Relaxed structures from a DFT study of Si vacancy in RhSi (Pnma)

They can include metastable forms and reference structures, such as a clean host or a free molecule. Learned potentials proposed many of the starting structures, and made any amorphous part.

A periodic cell (Rh48Si47), relaxed in r2SCAN:
95
Lattice="0 -9.2694 6.3786 0 9.2694 6.3786 -11.0889 0 -6.3786" pbc="T T T"
Rh -11.073 0.787 -5.083
Si -10.104 -2.318 -2.79
Si -10.055 0.777 -2.836
Si -10.07 3.863 -2.828
Rh -8.316 -3.855 -1.895
Rh -8.316 -0.78 -1.895
Rh -8.328 2.315 -1.901
Rh -5.546 -0.756 -1.284
Rh -5.556 2.336 -1.293
Si -7.291 -5.405 -0.364
Si -7.281 -2.317 -0.365
Si -7.291 0.77 -0.364
Si -1.743 0.804 -0.351
Si -7.297 3.867 -0.361
Si -9.356 -3.849 0.341
Si -9.356 -0.786 0.341
Si -9.339 -6.942 0.364
Si -3.778 -0.756 0.38
Si -9.339 2.307 0.364
Si -3.787 2.365 0.363
Si -9.347 5.409 0.367
Rh -11.073 -5.366 1.281
Rh -5.525 -5.417 1.298
Rh -11.055 -2.318 1.335
Rh -5.514 -2.317 1.286
Rh -11.073 0.731 1.281
Rh -5.525 0.782 1.298
Rh -11.073 3.847 1.296
Rh -5.52 3.89 1.29
Rh -11.085 6.952 1.282
Rh -8.296 -8.494 1.894
Rh -8.301 -5.391 1.891
Rh -8.279 -2.317 1.89
Rh -2.756 -2.317 1.897
Rh -8.301 0.756 1.891
Rh -2.754 0.831 1.887
Rh -8.296 3.859 1.894
Rh -2.753 3.945 1.887
Rh -8.32 6.952 1.906
Si -6.557 -6.958 2.82
Si -6.562 -3.861 2.823
Si -1.031 -3.844 2.829
Si -6.562 -0.774 2.823
Si -1.031 -0.791 2.829
Si -6.557 2.323 2.82
Si -1.02 2.345 2.821
Si -6.562 5.412 2.836
Si -6.562 8.492 2.836
Si -4.521 -8.488 3.548
Si -10.063 -2.318 3.535
Si -4.521 -2.317 3.545
Si -10.055 3.857 3.542
Si -4.521 3.853 3.548
Si -4.503 -5.381 3.56
Si -4.503 0.746 3.56
Si -10.07 0.772 3.55
Si -4.518 6.952 3.585
Rh -2.831 -3.838 4.446
Rh -2.831 -0.797 4.446
Rh -2.786 -6.927 4.487
Rh -8.338 -3.863 4.479
Rh -8.338 -0.772 4.479
Rh -8.328 2.319 4.477
Rh -2.786 2.292 4.487
Rh -2.786 5.351 4.508
Rh -2.786 8.553 4.508
Rh -0.012 -3.952 5.036
Rh -0.012 -0.683 5.036
Rh -0.018 -6.947 5.083
Rh -5.58 -3.851 5.088
Rh -5.58 -0.784 5.088
Rh -5.556 2.298 5.086
Rh -0.018 2.312 5.083
Rh -5.546 5.391 5.095
Rh -0.018 5.402 5.079
Si -1.757 -5.305 6.01
Si -7.317 -2.317 6.027
Si -1.757 0.67 6.01
Si -7.297 0.768 6.017
Si -1.743 3.83 6.028
Si -1.768 6.952 6.007
Si -3.754 -3.76 6.69
Si -3.754 -0.875 6.69
Si -9.348 -0.774 6.745
Si -3.787 2.269 6.741
Si -3.778 5.39 6.758
Rh -5.549 -2.317 7.681
Rh -5.52 0.745 7.668
Rh -2.753 0.69 8.265
Rh -2.754 3.804 8.266
Rh -2.799 -2.318 8.353
Si -1.033 -3.836 9.213
Si -1.033 -0.799 9.213
Si -1.02 2.29 9.2
Rh -0.018 -0.768 11.458

A periodic cell (Rh48Si47), relaxed in r2SCAN:
95
Lattice="0 -9.2694 6.3786 0 9.2694 6.3786 -11.0889 0 -6.3786" pbc="T T T"
Rh -11.079 0.777 -5.09
Si -10.079 -2.343 -2.817
Si -10.079 0.798 -2.817
Si -10.07 3.867 -2.842
Rh -8.313 -3.861 -1.898
Rh -8.308 -0.773 -1.901
Rh -8.313 2.316 -1.897
Rh -11.071 -0.773 -1.36
Rh -5.545 -0.773 -1.287
Rh -5.543 2.35 -1.282
Si -7.292 -5.408 -0.356
Si -7.277 -2.328 -0.37
Si -7.277 0.783 -0.369
Si -7.292 3.862 -0.357
Si -1.757 0.795 -0.346
Si -9.363 -3.855 0.347
Si -9.295 -0.773 0.331
Si -9.362 2.309 0.347
Si -9.354 -6.941 0.363
Si -3.786 -0.773 0.387
Si -3.764 2.361 0.382
Si -9.353 5.395 0.363
Rh -11.079 -5.384 1.276
Rh -5.517 -5.427 1.296
Rh -5.518 -2.327 1.293
Rh -11.064 -2.241 1.311
Rh -11.064 0.696 1.312
Rh -5.518 0.781 1.293
Rh -11.079 3.839 1.276
Rh -5.517 3.882 1.297
Rh -11.079 6.947 1.289
Rh -8.309 -8.48 1.902
Rh -8.3 -5.396 1.891
Rh -8.293 -2.329 1.888
Rh -2.754 -2.331 1.903
Rh -8.293 0.783 1.888
Rh -2.754 0.784 1.903
Rh -8.3 3.85 1.891
Rh -2.751 3.982 1.87
Rh -8.309 6.935 1.902
Si -6.559 -6.939 2.841
Si -6.556 -3.868 2.823
Si -1.033 -3.866 2.823
Si -6.568 -0.773 2.803
Si -1.03 -0.773 2.85
Si -6.556 2.322 2.823
Si -1.033 2.32 2.823
Si -6.559 5.393 2.841
Si -6.563 8.497 2.83
Si -4.497 -5.388 3.55
Si -4.497 3.843 3.55
Si -10.07 3.857 3.536
Si -4.524 -8.484 3.578
Si -10.055 -2.319 3.556
Si -4.495 -2.301 3.562
Si -10.054 0.773 3.556
Si -4.495 0.755 3.562
Si -4.524 6.938 3.578
Rh -2.838 -3.859 4.426
Rh -2.838 2.312 4.426
Rh -2.782 -6.927 4.498
Rh -8.339 -3.876 4.475
Rh -8.339 -0.773 4.476
Rh -2.818 -0.774 4.494
Rh -8.339 2.33 4.475
Rh -2.782 5.381 4.498
Rh -2.786 8.497 4.536
Rh -0.009 -3.938 5.037
Rh -0.008 2.393 5.037
Rh -0.021 -6.953 5.076
Rh -5.58 -3.846 5.084
Rh -5.606 -0.773 5.066
Rh -5.58 2.3 5.085
Rh -5.543 5.374 5.096
Rh -0.021 5.408 5.076
Si -1.754 -5.312 6.005
Si -7.326 -2.331 6.019
Si -7.326 0.785 6.019
Si -1.754 3.767 6.004
Si -1.757 6.929 6.033
Si -1.626 -0.773 6.632
Si -3.751 -3.76 6.681
Si -3.947 -0.773 6.728
Si -3.751 2.214 6.681
Si -9.34 -0.773 6.761
Si -3.764 5.363 6.76
Rh -5.551 -2.328 7.673
Rh -5.551 0.782 7.673
Rh -2.751 3.742 8.248
Rh -2.775 -2.263 8.319
Rh -2.775 0.717 8.319
Si -1.014 -3.82 9.195
Si -1.014 2.275 9.195
Si -1.023 -0.773 9.29
Rh -0.012 -0.773 11.481
